Relaxed point defects in N2TiSc (R-3m)

Each is one defect in a periodic cell, named by the atoms that it adds and removes. Nearby atoms may have rearranged, and its site needn't be the most stable one. Unless it was free, the lattice is the bulk crystal's, which may come from another functional.

One N vacancy (N49Sc25Ti25), relaxed in r2SCAN:
99
Lattice="-7.6708 -4.4287 5.0513 0 8.8574 5.0513 -7.6708 4.4287 -5.0513" pbc="T T T"
Ti -7.671 4.429 -5.04
Sc -9.25 3.517 -2.578
Sc -6.092 3.517 -2.578
Sc -7.671 6.252 -2.578
N -12.272 1.772 -1.199
N -9.199 1.778 -1.196
N -6.142 1.778 -1.196
N -3.069 1.772 -1.199
N -10.73 4.43 -1.196
N -4.611 4.43 -1.196
N -9.202 7.077 -1.196
N -6.14 7.077 -1.196
N -7.671 9.742 -1.199
Ti -12.277 0.014 -0.002
Ti -3.065 0.014 -0.002
Ti -13.797 2.647 -0.002
Ti -7.671 2.557 0.046
Ti -1.544 2.647 -0.002
Ti -10.719 2.669 -0.003
Ti -4.622 2.669 -0.003
Ti -9.292 5.364 0.046
Ti -6.05 5.364 0.046
Ti -7.671 7.949 -0.003
Ti -9.191 10.625 -0.002
Ti -6.15 10.625 -0.002
N -13.807 0.886 1.195
N -10.738 0.886 1.191
N -7.671 0.888 1.202
N -4.603 0.886 1.191
N -1.534 0.886 1.195
N -12.272 3.543 1.191
N -9.201 3.545 1.18
N -6.141 3.545 1.18
N -3.069 3.543 1.191
N -10.737 6.199 1.202
N -7.671 6.195 1.18
N -4.604 6.199 1.202
N -9.205 8.856 1.191
N -6.137 8.856 1.191
N -7.671 11.515 1.195
Sc -10.731 -0.883 2.535
Sc -7.671 -0.881 2.523
Sc -4.61 -0.883 2.535
Sc -12.28 1.767 2.525
Sc -9.211 1.775 2.535
Sc -6.131 1.775 2.535
Sc -3.061 1.767 2.525
Sc -13.801 4.434 2.535
Sc -10.739 4.422 2.535
Sc -7.671 4.429 2.497
Sc -4.603 4.422 2.535
Sc -1.54 4.434 2.535
Sc -12.269 7.084 2.523
Sc -9.199 7.089 2.535
Sc -6.143 7.089 2.535
Sc -3.073 7.084 2.523
Sc -10.741 9.735 2.535
Sc -4.601 9.735 2.535
Sc -7.671 9.751 2.525
N -7.671 -2.657 3.857
N -9.203 0 3.859
N -6.139 0 3.859
N -10.741 2.656 3.863
N -7.671 2.661 3.862
N -4.601 2.656 3.863
N -12.272 5.316 3.859
N -9.202 5.313 3.862
N -6.14 5.313 3.862
N -3.07 5.316 3.859
N -13.807 7.972 3.857
N -10.74 7.97 3.859
N -7.671 7.974 3.863
N -4.602 7.97 3.859
N -1.534 7.972 3.857
Ti -10.734 0.88 5.045
Ti -4.608 0.88 5.045
Ti -9.201 3.545 5.048
Ti -6.14 3.545 5.048
Ti -12.276 3.551 5.045
Ti -3.066 3.551 5.045
Ti -7.671 6.196 5.048
Ti -9.213 8.856 5.045
Ti -6.129 8.856 5.045
Ti -7.671 0.865 5.058
Ti -10.757 6.21 5.058
Ti -4.585 6.21 5.058
N -7.671 -0.883 6.248
N -9.201 1.776 6.245
N -6.141 1.776 6.245
N -10.733 4.43 6.245
N -7.671 4.429 6.242
N -4.608 4.43 6.245
N -12.27 7.084 6.248
N -9.203 7.08 6.245
N -6.138 7.08 6.245
N -3.071 7.084 6.248
Sc -7.671 2.657 7.574
Sc -9.205 5.314 7.574
Sc -6.137 5.314 7.574
